Relaxed crystal structures

CuAuTe4 (P2/c), relaxed in r2SCAN:
{"group": "P2/c", "cell": {"a": 8.792, "b": 4.581, "c": 10.153, "beta": 125.83}, "sites": [["Cu", "2e", 0, 0.0594, 0.25], ["Au", "2b", 0.5, 0.5, 0], ["Te", "4g", 0.1902, 0.433, 0.4918], ["Te", "4g", 0.2923, 0.0893, 0.7635]]}

Li2CuAuTe2 (P-4m2), relaxed in r2SCAN:
{"group": "P-4m2", "cell": {"a": 4.555, "c": 6.361}, "sites": [["Cu", "1a", 0, 0, 0], ["Au", "1b", 0.5, 0.5, 0], ["Li", "1c", 0.5, 0.5, 0.5], ["Li", "1d", 0, 0, 0.5], ["Te", "2g", 0, 0.5, 0.252]]}

LiAuTe (P4/nmm), relaxed in r2SCAN:
{"group": "P4/nmm", "origin": 2, "cell": {"a": 4.7, "c": 6.27}, "sites": [["Li", "2a", 0.75, 0.25, 0], ["Au", "2b", 0.75, 0.25, 0.5], ["Te", "2c", 0.25, 0.25, 0.2368]]}

NaCuTe (F-43m), relaxed in PBE:
{"group": "F-43m", "cell": {"a": 6.451}, "sites": [["Te", "4a", 0, 0, 0], ["Cu", "4c", 0.25, 0.25, 0.25], ["Na", "4b", 0.5, 0.5, 0.5]]}

Na3CuTe2 (Ibam), relaxed in r2SCAN:
{"group": "Ibam", "cell": {"a": 6.904, "b": 13.855, "c": 6.98}, "sites": [["Cu", "4a", 0, 0, 0.25], ["Na", "4b", 0.5, 0, 0.25], ["Na", "8g", 0, 0.2549, 0.25], ["Te", "8j", 0.2138, 0.1103, 0]]}

Na3CuTe2 (Ibam), relaxed in r2SCAN:
{"group": "Ibam", "cell": {"a": 7.048, "b": 13.378, "c": 7.896}, "sites": [["Cu", "4c", 0, 0, 0], ["Na", "4b", 0.5, 0, 0.25], ["Na", "8g", 0, 0.2316, 0.25], ["Te", "8j", 0.2572, 0.1248, 0]]}

KCuTe (P4/nmm), relaxed in r2SCAN:
{"group": "P4/nmm", "origin": 1, "cell": {"a": 4.591, "c": 7.73}, "sites": [["Cu", "2a", 0, 0, 0], ["Te", "2c", 0, 0.5, 0.1884], ["K", "2c", 0, 0.5, 0.67]]}

BaCuTe2 (P4/nmm), relaxed in PBE:
{"group": "P4/nmm", "origin": 1, "cell": {"a": 4.665, "c": 10.981}, "sites": [["Cu", "2a", 0, 0, 0], ["Te", "2c", 0, 0.5, 0.1288], ["Ba", "2c", 0, 0.5, 0.7404], ["Te", "2b", 0, 0, 0.5]]}

BaCu2Te2 (I4/mmm), relaxed in r2SCAN:
{"group": "I4/mmm", "cell": {"a": 4.278, "c": 14.142}, "sites": [["Ba", "2a", 0, 0, 0], ["Cu", "4d", 0, 0.5, 0.25], ["Te", "4e", 0, 0, 0.3616]]}
